Relaxed point defects in La2O3 (P-3m1)

Each is one defect in a periodic cell, named by the atoms that it adds and removes. Nearby atoms may have rearranged, and its site needn't be the most stable one. Unless it was free, the lattice is the bulk crystal's, which may come from another functional.

One interstitial Na atom (La24NaO36, charge -1), loosely relaxed in r2SCAN:
61
Lattice="7.8706 0 -6.1264 -3.9353 6.8161 -6.1264 3.9353 6.8161 6.1264" pbc="T T T"
Na 3.921 6.844 -9.178
O 2.038 5.733 -8.262
O 3.923 9.037 -8.304
O 5.803 5.85 -8.241
La 4.031 4.365 -7.636
La 1.87 8.025 -7.556
La 5.994 8.054 -7.499
O 5.934 3.401 -6.152
O 0.064 6.852 -6.155
O 5.85 10.282 -6.151
O 3.954 6.903 -5.996
La 7.868 2.368 -4.737
La 5.777 12.473 -4.733
La 3.928 2.233 -4.617
La -1.898 5.517 -4.622
La 2.056 5.726 -4.639
La 5.89 5.732 -4.627
La -0.071 9.07 -4.571
La 3.935 9.065 -4.58
La 7.992 9.166 -4.521
O 5.943 1.113 -3.991
O 3.965 4.521 -3.989
O 0.153 4.611 -4.028
O 7.848 4.551 -3.986
O -2.036 7.922 -3.972
O 5.921 7.983 -3.965
O 7.77 11.504 -3.989
O 1.943 7.988 -3.933
O 3.923 11.348 -3.922
O 3.912 2.277 -2.194
O 1.972 5.685 -2.173
O 5.887 5.661 -2.2
O 9.807 5.664 -2.181
O 0.135 2.256 -2.149
O 7.791 8.953 -2.126
O 0.003 9.128 -2.15
O 3.921 9.091 -2.136
O 2.009 12.468 -2.146
La -0.113 4.55 -1.622
La 7.844 4.509 -1.559
La 9.898 8.016 -1.596
La 1.98 1.087 -1.488
La 3.92 4.559 -1.528
La 1.961 7.94 -1.486
La 5.856 7.916 -1.483
La -0.002 11.421 -1.505
La 4.027 11.369 -1.506
O 5.87 3.39 -0.046
O 3.931 6.74 -0.044
O -0.001 6.864 -0.038
O 1.973 10.239 0.03
O 5.967 10.183 -0.043
O 1.966 3.383 0.071
O 7.797 6.742 0.071
La 1.965 5.641 1.477
La 5.886 5.674 1.52
La 3.887 9.135 1.564
O 2.011 7.83 2.118
O 3.933 4.534 2.188
O 5.899 7.925 2.168
O 3.917 6.818 6.025

One interstitial Na atom (La48NaO72, charge +1), relaxed in r2SCAN:
121
Lattice="-11.8059 -6.8161 0 0 -13.6322 0 -7.8706 0 12.2527" pbc="T T T"
O -9.876 -17.028 0.018
O -3.927 -13.67 0.018
O -7.872 -13.632 0.005
O -9.809 -10.198 0.019
O -1.941 -10.215 0.016
O -7.877 -6.845 0.016
O -3.935 -6.816 0.02
O -1.99 -3.387 0.015
La -11.809 -18.069 1.423
La -9.745 -8.004 1.423
La -2.06 -1.19 1.424
La -5.919 -14.777 1.511
La -9.839 -14.75 1.511
La -7.856 -11.37 1.51
La -3.912 -11.378 1.511
La -11.804 -11.329 1.511
La -5.885 -7.956 1.511
La -1.974 -7.933 1.51
La -7.9 -4.557 1.511
La -3.95 -4.558 1.51
O -11.81 -15.885 2.183
O -7.88 -15.908 2.163
O -9.839 -12.486 2.164
O -5.896 -12.501 2.163
O -1.917 -12.527 2.158
O -7.854 -9.095 2.182
O -3.929 -9.098 2.166
O -11.805 -9.027 2.157
O -9.893 -5.709 2.156
O -5.915 -5.68 2.165
O -1.963 -5.669 2.165
O -3.95 -2.284 2.183
Na -11.806 -6.816 3.059
O -11.803 -11.378 3.942
O -3.953 -11.352 3.942
O -7.857 -4.533 3.941
O -11.807 -18.238 3.966
O -13.773 -14.778 3.961
O -9.843 -14.779 3.959
O -5.891 -14.767 3.959
O -7.878 -11.351 3.959
O -13.719 -7.922 3.967
O -9.891 -7.92 3.965
O -5.911 -7.947 3.961
O -3.927 -4.54 3.962
La -11.808 -15.935 4.613
La -7.857 -15.89 4.614
La -13.773 -12.514 4.612
La -9.833 -12.515 4.614
La -5.923 -12.492 4.614
La -7.896 -9.071 4.613
La -3.951 -9.078 4.614
La -5.888 -5.672 4.614
La -3.907 -2.258 4.613
La -13.867 -19.26 4.699
La -11.804 -9.194 4.701
La -9.747 -5.626 4.7
O -13.802 -17.065 6.105
O -11.806 -13.644 6.132
O -7.87 -13.632 6.104
O -3.93 -13.603 6.108
O -13.737 -10.236 6.106
O -9.866 -10.232 6.108
O -5.915 -10.22 6.133
O -7.879 -6.778 6.106
O -3.935 -6.815 6.12
O -9.816 -3.429 6.108
O -5.895 -3.401 6.132
O -11.805 -6.816 6.17
La -13.777 -14.771 7.629
La -9.847 -14.773 7.625
La -15.737 -11.362 7.628
La -7.872 -11.351 7.627
La -13.75 -7.943 7.639
La -9.856 -7.937 7.64
La -5.904 -7.947 7.629
La -11.81 -4.568 7.639
La -5.896 -1.139 7.626
La -15.767 -18.166 7.662
La -11.803 -11.386 7.661
La -7.85 -4.527 7.661
O -15.747 -15.9 8.299
O -11.815 -15.922 8.275
O -13.775 -12.503 8.298
O -9.826 -12.506 8.294
O -5.919 -12.501 8.295
O -15.722 -9.086 8.274
O -11.803 -9.106 8.299
O -7.881 -9.072 8.276
O -13.791 -5.673 8.299
O -9.825 -5.668 8.299
O -5.897 -5.677 8.297
O -7.869 -2.255 8.295
O -15.761 -18.177 10.103
O -17.707 -14.761 10.079
O -13.78 -14.771 10.079
O -9.854 -14.778 10.076
O -15.735 -11.364 10.078
O -11.795 -11.376 10.101
O -7.873 -11.342 10.078
O -17.692 -7.959 10.078
O -13.758 -7.947 10.081
O -9.85 -7.94 10.082
O -11.809 -4.56 10.082
O -7.862 -4.526 10.102
La -17.732 -19.321 10.738
La -15.745 -15.902 10.749
La -11.828 -15.92 10.715
La -17.704 -12.492 10.746
La -13.773 -12.501 10.747
La -9.819 -12.511 10.737
La -15.716 -9.099 10.714
La -11.804 -9.097 10.75
La -7.874 -9.061 10.715
La -7.868 -2.247 10.737
La -13.781 -5.677 10.751
La -9.832 -5.674 10.75
O -13.784 -17.047 12.244
O -7.874 -13.632 12.205
O -13.762 -10.229 12.244
O -7.872 -6.804 12.244
